Relaxed structures: amorphous Ba0.6Nd0.4O1.2 on 4H-SiC

The learned potential PET-MAD made the insulator by melting and quenching. DFT then relaxed each cell, the stacks only partly.

A cell of the glass alone (24 Ba, 16 Nd and 48 O atoms), relaxed in r2SCAN:
88
Lattice="12.9268 -0.0379 -0.2406 -0.0379 12.7225 -0.2855 -0.2406 -0.2855 12.6583" pbc="T T T"
O 5.655 9.652 -0.312
Nd 6.777 11.667 -0.157
Ba 5.691 2.822 -0.091
O 9.062 11.105 -0.125
Nd 2.335 4.664 0.046
O 2.201 6.989 -0.008
O 10.359 1.665 0.438
O 12.321 10.307 0.605
O 4.596 12.646 0.592
O 0.728 0.729 0.855
O 4.543 4.983 0.862
O 10.097 7.297 1.04
Nd 10.237 9.535 1.011
Ba 4.421 7.55 1.076
Nd 12.257 2.632 1.373
Nd 2.795 1.536 1.6
Ba 0.614 8.072 1.69
O 2.779 9.351 1.959
O 1.644 3.458 2.137
O 7.078 11.996 2.057
Ba 9.406 0.224 2.323
Nd 0.251 11.883 2.375
Nd 5.081 12.55 2.802
O 9.701 10.42 2.947
O 2.469 12.425 3.043
O 11.844 0.739 3.101
O 11.756 3.946 3.207
Ba 5.323 4.705 3.243
Ba 7.207 9.399 3.176
O 4.587 2.036 3.308
Ba 10.337 6.123 3.283
O 6.952 6.85 3.935
O 0.334 10.1 3.897
Nd 1.184 4.787 3.966
O 3.258 5.732 3.952
O -0.085 6.752 4.001
Nd 2.801 10.256 4.019
O 5.101 10.57 4.061
Ba 11.726 2.227 5.102
Ba 10.194 10.621 5.358
Ba 3.045 1.479 5.515
Nd 0.013 8.554 5.488
O 2.275 8.84 5.732
O 7.799 9.994 5.705
O 1.1 3.331 5.752
O 10.589 7.775 5.847
Ba 3.643 6.844 6.161
Ba 7.766 7.456 6.217
Nd 5.655 10.522 6.427
O 3.693 11.951 6.452
O 9.798 3.964 6.749
Ba 11.727 5.562 6.809
O 10.901 0.297 6.864
O 5.42 8.431 7.104
O 12.55 9.869 7.128
O 1.629 6.045 7.518
O 3.523 2.461 7.805
Ba 2.281 10.215 7.955
Nd 1.752 3.87 8.055
Nd 10.402 2.172 8.192
Nd 12.049 11.858 8.167
O 12.452 3.353 8.339
Ba 7.871 4.391 8.419
Ba 10.385 8.386 8.583
O 5.875 11.134 8.667
Ba 4.078 0.41 9.047
O 8.29 1.848 8.999
O 8.044 6.894 9.127
Ba 8.136 12.094 9.121
O 1.306 12.318 9.159
O 10.437 10.752 9.325
O 11.947 6.644 9.428
Ba 5.671 8.701 9.696
O 11.236 0.921 9.973
Ba 1.576 7.097 10.024
O 3.165 9.087 10.044
O 9.843 4.014 10.09
Nd 12.048 4.563 10.284
O 1.59 4.434 10.367
Ba 0.827 1.595 10.882
Nd 8.851 2.213 11.329
O 7.133 0.578 11.585
Ba 8.667 5.984 11.556
Ba 11.054 11.917 11.579
O 7.489 3.866 11.915
O 2.935 2.179 12.215
O 12.622 3.744 12.316
Ba 2.957 10.285 12.275

A cell of the glass alone (24 Ba, 16 Nd and 48 O atoms), relaxed in r2SCAN:
88
Lattice="12.5522 -0.3308 -0.2279 -0.3308 12.51 -0.2707 -0.2279 -0.2707 11.9253" pbc="T T T"
Nd 3.893 1.817 0.09
Ba 5.715 9.412 0.054
O 6.268 2.051 0.235
O 1.721 0.903 0.397
O 12.175 2.773 0.415
O 7.982 8.105 0.636
O 7.8 11.534 0.562
O 3.472 4.198 0.703
Ba 0.977 5.217 1.021
O 10.735 9.848 1.033
O 0.996 9.011 1.079
O 10.76 5.928 1.217
Ba 2.472 11.344 1.21
Ba 9.898 2.011 1.495
Nd 8.344 6.048 1.751
Ba 4.024 6.492 1.942
Nd 8.699 9.73 2.178
O 4.575 10.403 2.219
O 3.921 1.261 2.422
Ba 6.303 -0.036 2.527
Ba 1.207 2.036 2.675
O 8.656 3.755 2.737
O 6.2 5.758 2.695
Ba 5.913 3.291 2.875
Nd -0.243 9.835 2.886
O 0.796 11.812 3.296
O 1.409 4.799 3.642
Ba 11.574 5.473 3.638
O 8.649 7.67 3.566
O 7.337 10.886 3.65
O 11.152 1.926 3.769
O 10.347 10.218 3.779
O 12.093 7.932 4.532
Ba 5.126 9.495 4.478
Nd 9.177 2.857 4.834
O 7.277 1.432 4.915
O 3.913 7.018 4.99
Ba 11.788 -0.207 5.076
Ba 3.358 0.209 5.064
Ba 6.602 6.496 5.108
Nd 9.926 8.495 5.239
Nd 2.93 5.003 5.327
O 4.48 3.439 5.6
Nd 7.906 11.895 5.556
O 7.556 4.353 5.823
O 10.582 4.647 5.922
O 3.244 10.44 5.901
Ba 1.86 8.486 6.085
O 9.876 1.17 6.416
O 1.583 1.415 6.404
O 6.452 10.431 6.477
O 9.662 10.439 6.535
Ba 12.316 2.803 6.581
Nd 6.289 2.673 6.852
O 8.401 7.442 6.935
O 4.735 0.918 7.278
O 1.964 4.635 7.359
Nd 9.048 5.21 7.447
Nd 3.141 2.451 7.841
Nd 7.968 9.711 8.113
Ba 4.545 11.115 8.052
Ba 11.655 10.178 8.155
O 8.186 3.208 8.472
Ba -0.027 6.173 8.512
O 0.861 8.558 8.459
O 7.73 12.05 8.628
Nd 9.665 1.247 8.737
O 5.193 3.483 8.878
O 11.508 2.833 9.005
O 10.085 6.019 9.361
O 11.505 -0.13 9.564
O 9.8 9.325 9.652
O 6.308 9.614 9.666
O 2.447 2.307 9.995
Ba 7.803 7.159 10.185
Ba 3.374 4.958 10.252
Nd 6.893 3.164 10.48
Nd 0.324 1.78 10.697
O 0.901 6.168 10.759
Ba 2.018 8.392 10.783
O 8.678 1.595 10.917
Ba 10.232 4.092 10.916
Nd 6.914 -0.236 10.985
O 4.323 11.862 11.025
Ba 9.893 11.214 11.21
O 7.716 4.968 11.463
O 4.005 7.102 11.537
Ba 11.112 7.6 11.487

A cell of the glass alone (24 Ba, 16 Nd and 48 O atoms), relaxed in r2SCAN:
88
Lattice="12.7858 -0.216 -0.5468 -0.216 13.1078 -0.3144 -0.5468 -0.3144 11.8852" pbc="T T T"
O 10.584 4.246 -0.544
O 7.688 1.873 -0.299
Nd 5.968 3.39 -0.031
Ba 8.245 9.834 -0.035
Nd 0.933 10.02 -0.022
Nd 4.649 9.836 0.142
O 11.71 1.233 0.43
Ba 3.301 0.44 0.711
O 12.22 8.567 0.807
O -0.121 11.826 1.101
O 1.187 5.469 1.162
O 2.658 9.035 1.214
Ba 9.645 2.584 1.304
O 6.288 8.775 1.546
O 6.376 4.96 1.606
O 4.486 11.776 1.581
O 5.096 2.114 1.798
Ba 8.622 6.408 1.855
Ba 3.119 3.968 2.008
O 9.112 11.347 1.995
Nd 11.254 10.095 2.244
Ba 1.21 7.45 2.575
Nd -0.045 0.607 2.902
Nd 5.256 7.075 2.943
O 9.758 8.531 2.941
O 1.499 2.298 2.987
Ba 3.073 10.605 3.229
Ba 6.124 0.244 3.325
O 11.062 1.723 3.329
O 10.117 4.826 3.379
O 8.117 1.92 3.453
Ba 7.655 9.706 3.599
Nd 6.212 3.583 3.722
O 11.448 12.041 3.681
Nd 9.591 -0.089 3.902
Ba -0.216 4.154 3.898
O 4.433 5.076 3.989
O 7.108 7.139 4.107
O 1.674 12.588 4.123
O 3.831 8.328 4.164
Ba 11.112 7.159 4.539
O 0.039 9.583 4.466
O 5.11 1.962 4.935
Nd 9.545 3.143 4.905
O 7.902 11.87 4.997
O 0.77 6.167 5.167
Ba 2.656 1.755 5.361
Nd 0.349 11.698 5.626
O 7.482 4.057 5.711
Ba 1.908 8.365 5.76
O 11.646 3.353 5.905
O 9.809 1.08 6.124
Ba 3.666 5.562 6.422
Ba 7.619 6.477 6.39
O 11.195 7.349 7.01
Nd 8.511 12.712 7.033
Nd 11.86 1.531 7.363
Ba 5.829 2.652 7.394
O 1.435 10.41 7.359
O 0.887 0.423 7.464
O 3.21 3.302 7.512
O 5.536 6.876 7.646
Ba 0.017 5.389 7.667
O 1.868 7.332 8.121
O 7.084 0.629 8.319
Nd -0.014 8.809 8.563
Ba 4.14 8.868 8.588
O 10.411 0.326 8.874
Nd 1.552 12.024 9.078
O 0.176 3.314 9.239
Nd 2.346 2.385 9.425
Ba 8.542 2.583 9.759
O 6.338 3.845 9.791
O -0.432 10.808 9.838
O 3.547 0.448 9.875
Ba 6.2 6.327 10.177
Ba 5.899 -0.367 10.36
O 5.712 10.178 10.385
Nd 11.376 12.506 10.36
O 0.017 7.808 10.538
O 0.716 0.629 10.696
O 4.009 7.581 10.672
Ba 2.024 6.209 10.792
O 2.378 10.747 10.805
Ba 10.69 6.443 11.058
O 3.107 3.483 11.25
O 8.329 7.214 11.314
Ba -0.429 3.171 11.786

A cell of the glass alone (24 Ba, 16 Nd and 48 O atoms), relaxed in r2SCAN:
88
Lattice="12.5711 -0.3172 0.3049 -0.3172 12.2596 -0.1568 0.3049 -0.1568 11.8332" pbc="T T T"
O 2.636 9.56 0.053
Ba 1.97 5.099 0.34
O 7.548 10.881 0.282
O 11.272 9.46 0.524
Nd 0.755 10.851 0.567
O 4.558 7.195 0.92
Nd 7.558 1.04 1.181
O 5.803 2.474 1.19
O 0.894 0.836 1.34
Ba 11.293 6.947 1.286
Ba 5.38 9.781 1.442
O 9.347 2.054 2.092
Ba 5.283 4.916 2.144
Ba 3.515 1.391 2.248
O 2.821 3.728 2.189
Ba 9.187 9.799 2.245
O 0.651 6.232 2.325
Ba 2.341 8.225 2.458
Ba 12.528 2.523 2.587
O 0.979 10.273 2.801
O 7.153 -0.155 3.15
O 9.834 7.323 3.184
O 7.031 8.994 3.253
O 7.343 5.262 3.726
Ba 9.672 4.232 3.855
O 4.184 9.491 3.927
O 9.851 11.193 4.11
Nd 8.949 0.884 4.412
Ba 1.923 4.957 4.421
O 4.463 5.448 4.524
Ba 12.164 11.855 4.474
O 10.998 1.994 4.614
Nd 7.967 7.334 4.613
Nd 6.12 10.645 4.684
O 1.44 2.275 4.889
Ba 11.848 7.505 5.082
Nd 4.413 7.557 5.32
Ba 2.296 10.525 5.335
O 2.106 7.713 5.384
Nd 6.345 4.283 5.594
O 8.003 2.709 5.657
O 11.383 4.831 5.679
O 4.331 0.227 5.803
O 7.667 11.86 6.025
O 6.351 8.762 6.076
O 9.592 7.711 6.151
O 12.241 9.996 6.353
Nd 12.092 2.747 6.472
Nd 2.905 2.04 6.645
Ba 9.608 10.166 6.592
O 7.213 5.963 6.684
Ba 6.255 1.05 7.162
O 4.85 3.281 7.183
O 1.878 4.181 7.214
O 11.738 0.565 7.259
Ba 9.826 5.617 7.638
O 4.131 7.197 7.564
Nd 1.723 7.779 7.728
O 1.915 9.957 8.014
Nd 0.059 11.599 8.017
Nd 6.459 7.63 8.118
O 2.117 0.902 8.425
Ba 9.54 1.151 8.374
Nd 3.885 4.941 8.526
O 12.153 6.808 8.462
O 10.84 3.297 8.563
Ba 0.35 4.828 9.152
O 9.986 10.933 9.253
O 6.369 -0.036 9.447
O 8.28 8.269 9.442
Ba 3.68 11.064 9.551
O 2.369 6.488 9.726
O 5.692 6.018 9.772
Ba 10.8 8.374 9.92
Nd 7.568 10.611 9.922
O 5.631 9.186 9.992
O 3.245 3.482 10.208
O 0.3 11.832 10.336
Ba 5.491 2.203 10.607
Nd 1.814 1.589 10.747
Nd 4.078 7.695 10.737
O 8.956 1.233 10.921
O 9.925 5.923 11.277
Ba 10.245 3.363 11.436
Ba 7.596 6.796 11.382
O 3.722 0.65 11.525
O 0.24 3.304 11.49
Ba 10.929 -0.368 11.739

A cell of the glass alone (24 Ba, 16 Nd and 48 O atoms), relaxed in r2SCAN:
88
Lattice="10.9887 0.1609 -0.0957 0.1609 12.8217 0.0335 -0.0957 0.0335 12.753" pbc="T T T"
Nd 8.931 2.067 -0.042
O 9.407 4.379 0.202
O 3.364 1.36 0.339
Ba 10.425 10.72 0.765
Ba 2.876 3.981 0.959
O 4.336 8.533 1.011
Ba 6.947 8.809 0.975
O 0.217 1.936 1.212
Ba 6.853 4.634 1.152
O 7.725 11.287 1.181
Ba 1.558 7.516 1.651
O 10.002 8.44 1.82
Ba 5.538 1.354 2.005
O 1.823 10.487 2.056
O 8.193 2.571 2.316
Nd 10.431 3.852 2.257
Ba 1.869 0.181 2.442
O 7.478 6.656 2.48
O 1.166 5.143 2.621
O 4.713 4.073 2.787
Nd 4.016 9.884 2.853
O 4.52 12.096 3.07
Ba 5.106 6.718 3.661
O 6.24 9.282 3.727
Ba 7.359 11.744 3.689
Nd 8.965 7.888 3.799
O 3.053 8.416 4.298
O 5.991 1.444 4.536
O 10.342 3.453 4.558
Nd 8.155 2.583 4.669
Ba 0.863 9.951 4.748
O 1.591 12.383 4.807
Nd 4.681 3.366 4.976
O 9.02 10.085 4.951
O 10.831 7.482 5.085
Ba 1.196 5.185 5.218
Ba 4.087 12.606 5.599
O 4.222 5.51 5.868
O 7.867 7.131 5.857
O 8.781 0.858 5.993
Nd 6.824 9.227 6.043
O 6.695 3.7 6.087
O 3.037 2.373 6.173
Ba 0.488 1.372 6.271
O 6.629 11.545 6.59
Ba 3.118 7.872 6.916
Nd 9.044 11.459 6.95
Nd 6.325 5.758 7.083
O 3.465 10.731 7.189
Nd 9.969 7.508 7.262
O 5.518 8.089 7.451
Ba 6.685 1.27 7.576
O 10.999 12.333 7.774
O 0.79 5.831 7.873
O 8.411 9.32 7.921
O 0.408 9.111 8.075
Ba 3.065 3.759 8.378
Nd 1.766 10.846 8.628
O 7.932 5.34 8.69
Ba 5.378 10.557 8.856
O 5.047 5.542 9.16
O 0.729 2.343 9.302
O 5.202 2.448 9.29
O 8.43 12.05 9.263
Ba 10.2 4.553 9.541
Nd 10.055 0.674 9.624
Ba 7.144 7.662 9.668
O 9.777 7.488 9.819
O 3.198 9.269 9.917
Nd 9.782 9.809 9.967
Ba 1.39 7.358 10.145
O 8.66 2.582 10.343
Nd 6.572 4.181 10.255
O 1.28 12.066 10.56
O 5.224 12.029 10.997
Nd 4.775 1.501 11.343
O 7.978 9.612 11.361
Ba 4.369 6.623 11.555
Ba 1.239 1.431 11.726
O 0.343 9.159 11.736
Nd 7.461 11.92 11.707
O 6.945 6.224 11.765
O 9.697 12.89 11.876
O 4.916 3.917 12.009
Ba 2.902 10.53 12.046
O 2.033 6.064 12.304
O 6.691 1.317 12.435
Ba 9.449 6.899 12.45

A periodic stack with two interfaces, and hydrogen caps where the channel is cut (24 Ba, 120 C, 24 H, 16 Nd, 60 O and 120 Si atoms), relaxed in r2SCAN:
364
Lattice="9.2284 5.328 0 -9.2284 5.328 0 0 0 52.6382" pbc="T T T"
Si 1.545 2.672 -0.004
C -3.058 1.79 0.532
Si -0.015 5.334 0.521
C 0.015 1.777 0.635
C -7.693 4.445 0.581
C -4.619 4.437 0.591
C 4.594 4.453 0.577
C -6.152 7.096 0.59
C -3.107 7.083 0.621
C 3.057 7.128 0.617
C -1.54 9.739 0.573
C -1.553 4.434 0.668
C 1.538 4.447 0.679
C -0.018 7.117 0.678
Si -3.071 1.775 2.46
Si 0.003 1.768 2.502
Si -7.682 4.444 2.48
Si -4.621 4.442 2.479
Si 4.615 4.445 2.48
Si -6.151 7.092 2.483
Si -3.09 7.102 2.497
Si 3.08 7.114 2.494
Si -1.543 9.763 2.479
Si -1.554 4.43 2.567
Si 1.55 4.434 2.573
Si -0.002 7.12 2.574
C -1.538 0.888 3.142
C 1.538 0.888 3.142
C -6.152 3.552 3.142
C -3.076 3.552 3.142
C 0 3.552 3.142
C 3.076 3.552 3.142
C 6.152 3.552 3.142
C -4.614 6.216 3.142
C -1.538 6.216 3.142
C 1.538 6.216 3.142
C 4.614 6.216 3.142
C 0 8.88 3.142
Si -1.538 0.888 5.036
Si 1.538 0.888 5.036
Si -6.152 3.552 5.036
Si -3.076 3.552 5.036
Si 0 3.552 5.036
Si 3.076 3.552 5.036
Si 6.152 3.552 5.036
Si -4.614 6.216 5.036
Si -1.538 6.216 5.036
Si 1.538 6.216 5.036
Si 4.614 6.216 5.036
Si 0 8.88 5.036
C -3.076 1.776 5.666
C 0 1.776 5.666
C 3.076 1.776 5.666
C -7.69 4.44 5.666
C -4.614 4.44 5.666
C -1.538 4.44 5.666
C 1.538 4.44 5.666
C 4.614 4.44 5.666
C 7.69 4.44 5.666
C -3.076 7.104 5.666
C 0 7.104 5.666
C 3.076 7.104 5.666
Si -3.076 1.776 7.554
Si 0 1.776 7.554
Si 3.076 1.776 7.554
Si -7.69 4.44 7.554
Si -4.614 4.44 7.554
Si -1.538 4.44 7.554
Si 1.538 4.44 7.554
Si 4.614 4.44 7.554
Si 7.69 4.44 7.554
Si -3.076 7.104 7.554
Si 0 7.104 7.554
Si 3.076 7.104 7.554
C 0 0 8.178
C -4.614 2.664 8.178
C -1.538 2.664 8.178
C 1.538 2.664 8.178
C 4.614 2.664 8.178
C -6.152 5.328 8.178
C -3.076 5.328 8.178
C 0 5.328 8.178
C 3.076 5.328 8.178
C 6.152 5.328 8.178
C -1.538 7.992 8.178
C 1.538 7.992 8.178
Si 0 0 10.071
Si -4.614 2.664 10.071
Si -1.538 2.664 10.071
Si 1.538 2.664 10.071
Si 4.614 2.664 10.071
Si -6.152 5.328 10.071
Si -3.076 5.328 10.071
Si 0 5.328 10.071
Si 3.076 5.328 10.071
Si 6.152 5.328 10.071
Si -1.538 7.992 10.071
Si 1.538 7.992 10.071
C -3.076 1.776 10.702
C 0 1.776 10.702
C 3.076 1.776 10.702
C -7.69 4.44 10.702
C -4.614 4.44 10.702
C -1.538 4.44 10.702
C 1.538 4.44 10.702
C 4.614 4.44 10.702
C 7.69 4.44 10.702
C -3.076 7.104 10.702
C 0 7.104 10.702
C 3.076 7.104 10.702
H -3.076 1.776 11.772
H 0 1.776 11.772
H 3.076 1.776 11.772
H -7.69 4.44 11.772
H -4.614 4.44 11.772
H -1.538 4.44 11.772
H 1.538 4.44 11.772
H 4.614 4.44 11.772
H 7.69 4.44 11.772
H -3.076 7.104 11.772
H 0 7.104 11.772
H 3.076 7.104 11.772
H -3.076 1.776 15.632
H 0 1.776 15.632
H 3.076 1.776 15.632
H -7.69 4.44 15.632
H -4.614 4.44 15.632
H -1.538 4.44 15.632
H 1.538 4.44 15.632
H 4.614 4.44 15.632
H 7.69 4.44 15.632
H -3.076 7.104 15.632
H 0 7.104 15.632
H 3.076 7.104 15.632
C -3.076 1.776 16.702
C 0 1.776 16.702
C 3.076 1.776 16.702
C -7.69 4.44 16.702
C -4.614 4.44 16.702
C -1.538 4.44 16.702
C 1.538 4.44 16.702
C 4.614 4.44 16.702
C 7.69 4.44 16.702
C -3.076 7.104 16.702
C 0 7.104 16.702
C 3.076 7.104 16.702
Si 0 0 17.333
Si -4.614 2.664 17.333
Si -1.538 2.664 17.333
Si 1.538 2.664 17.333
Si 4.614 2.664 17.333
Si -6.152 5.328 17.333
Si -3.076 5.328 17.333
Si 0 5.328 17.333
Si 3.076 5.328 17.333
Si 6.152 5.328 17.333
Si -1.538 7.992 17.333
Si 1.538 7.992 17.333
C 0 0 19.227
C -4.614 2.664 19.227
C -1.538 2.664 19.227
C 1.538 2.664 19.227
C 4.614 2.664 19.227
C -6.152 5.328 19.227
C -3.076 5.328 19.227
C 0 5.328 19.227
C 3.076 5.328 19.227
C 6.152 5.328 19.227
C -1.538 7.992 19.227
C 1.538 7.992 19.227
Si -3.076 1.776 19.85
Si 0 1.776 19.85
Si 3.076 1.776 19.85
Si -7.69 4.44 19.85
Si -4.614 4.44 19.85
Si -1.538 4.44 19.85
Si 1.538 4.44 19.85
Si 4.614 4.44 19.85
Si 7.69 4.44 19.85
Si -3.076 7.104 19.85
Si 0 7.104 19.85
Si 3.076 7.104 19.85
C -3.076 1.776 21.738
C 0 1.776 21.738
C 3.076 1.776 21.738
C -7.69 4.44 21.738
C -4.614 4.44 21.738
C -1.538 4.44 21.738
C 1.538 4.44 21.738
C 4.614 4.44 21.738
C 7.69 4.44 21.738
C -3.076 7.104 21.738
C 0 7.104 21.738
C 3.076 7.104 21.738
Si -1.538 0.888 22.368
Si 1.538 0.888 22.368
Si -6.152 3.552 22.368
Si -3.076 3.552 22.368
Si 0 3.552 22.368
Si 3.076 3.552 22.368
Si 6.152 3.552 22.368
Si -4.614 6.216 22.368
Si -1.538 6.216 22.368
Si 1.538 6.216 22.368
Si 4.614 6.216 22.368
Si 0 8.88 22.368
C -1.538 0.888 24.262
C 1.538 0.888 24.262
C -6.152 3.552 24.262
C -3.076 3.552 24.262
C 0 3.552 24.262
C 3.076 3.552 24.262
C 6.152 3.552 24.262
C -4.614 6.216 24.262
C -1.538 6.216 24.262
C 1.538 6.216 24.262
C 4.614 6.216 24.262
C 0 8.88 24.262
Si -3.066 1.783 24.791
Si 4.603 4.417 24.833
Si 3.062 7.096 24.82
Si -1.526 9.754 24.846
Si 0.012 1.798 24.943
Si -7.705 4.448 24.935
Si -1.521 4.444 24.948
Si -4.618 4.455 24.869
Si -3.059 7.097 24.928
Si -0.002 7.091 24.931
Si 1.545 4.445 24.966
Si -6.15 7.095 24.951
C -3.071 1.773 26.719
C 4.623 4.397 26.709
C 3.086 7.086 26.68
C 0.006 1.835 26.844
C -1.529 4.435 26.846
C -4.614 4.451 26.803
C -3.026 7.102 26.809
C 0.024 7.081 26.816
C -1.523 9.77 26.755
C 1.492 9.763 26.841
C 1.595 4.469 26.891
Si 6.146 5.3 26.904
C -6.121 7.08 26.859
Si 4.594 7.988 26.954
Si 1.579 7.94 27.41
Si -0.053 0.082 27.462
Si -1.566 2.679 27.52
Si -6.198 5.294 27.515
Si -3.048 5.344 27.492
Si 3.189 5.359 27.459
Si -4.552 7.966 27.478
Si -1.478 7.989 27.481
Si 1.6 2.689 27.562
Si 0.017 5.316 27.583
O 3.685 5.585 28.975
O 1.878 7.752 28.984
O -1.964 2.524 29.08
O 4.836 2.83 29.059
O -6.247 5.073 29.122
O -3.208 5.33 29.088
O 8.889 5.5 29.062
O -1.338 8.197 29.086
O 1.693 2.683 29.167
O -0.041 5.316 29.198
Ba 6.111 4.861 30.011
Ba -4.391 3.236 30.125
Nd 0.917 9.337 30.276
Ba -0.087 2.253 30.907
Ba 2.03 5.686 30.88
Ba -1.873 6.504 30.861
Ba -5.687 6.933 30.898
O -7.779 5.594 31.811
O 4.797 6.253 31.971
O 0.977 7.883 32.011
O -2.912 8.743 32.082
O -4.278 4.485 32.168
O 2.623 3.59 32.645
Nd 4.711 4.435 33.263
O -0.839 1.85 33.422
Ba -6.466 4.009 33.375
Ba -3.204 2.468 33.85
Ba -0.83 9.827 33.821
Ba 1.191 2.647 34.651
O 6.146 5.229 34.87
O -7.45 5.298 35.621
O 3.936 7.803 35.578
O -0.234 8.264 36.175
Nd 2.004 8.383 36.583
O 3.162 3.619 36.718
Ba 4.757 5.659 36.908
O -0.155 3.98 36.988
Ba -1.388 6.215 37.363
Ba -5.839 6.471 37.38
Ba 8.814 5.127 37.527
O 2.368 6.651 38.246
Nd 1.6 4.292 38.254
O -7.336 4.242 38.607
O -3.641 5.504 38.567
O 6.605 6.116 38.881
O 1.535 2.034 39.063
Ba -4.716 3.273 39.259
Ba -1.14 2.882 39.539
O -1.023 8.562 39.574
O -0.07 5.538 39.702
Nd 1.097 7.661 39.922
Nd 7.051 4.763 40.697
Ba -2.657 6.277 40.835
Nd -7.316 5.933 40.858
O -3.1 3.397 41.209
O 2.651 8.754 41.296
O -0.377 0.66 41.413
O -5.105 5.95 41.942
O -3.449 8.643 41.931
O 1.913 2.493 42.244
Nd -4.655 3.902 42.826
Ba -0.369 2.535 43.154
Nd 3.954 2.599 43.152
O -2.832 4.508 44.217
O 3.567 8.565 45.024
O 3.996 4.492 45.227
O -5.353 6.745 45.209
O 0.667 2.06 45.425
Ba -7.626 4.807 46.008
Nd -4.164 4.885 46.108
Nd 4.366 6.707 46.153
Nd 2.558 3.116 46.379
Ba -1.017 3.922 46.371
Ba -3.146 8.369 46.429
O -3.165 2.714 46.8
O -2.743 6.04 47.545
O 0.946 3.812 47.951
O -5.661 4.885 47.995
O 4.02 2.724 48.102
O 6.378 4.713 48.196
O 3.584 6.58 48.212
O 0.706 9.292 48.19
Ba 1.434 1.357 49.279
Ba -2.876 2.109 49.366
Nd -4.232 6.2 49.436
Nd 2.733 8.476 49.386
Nd 4.345 4.549 49.516
Nd -1.106 9.332 49.626
Ba 0.325 5.019 50.071
O 6.174 5.249 50.924
O -6.118 5.298 50.883
O -4.593 7.99 50.947
O 4.475 7.995 50.932
O -0.027 0.105 50.974
O -1.242 2.895 50.984
O 1.578 2.903 51.046
O -2.957 5.197 50.989
O 2.838 5.409 51.013
O -1.557 7.678 51.004
O 1.264 7.923 51.004
Si -6.147 5.32 52.538
Si -0.001 0.018 52.609
Si -1.466 2.682 52.569
Si 4.604 2.662 52.586
Si -3.08 5.309 52.594
Si 6.154 5.318 52.568
Si 3.044 5.375 52.617
Si -1.584 7.923 52.61
Si 1.503 7.993 52.607
Si 4.591 8.001 52.56
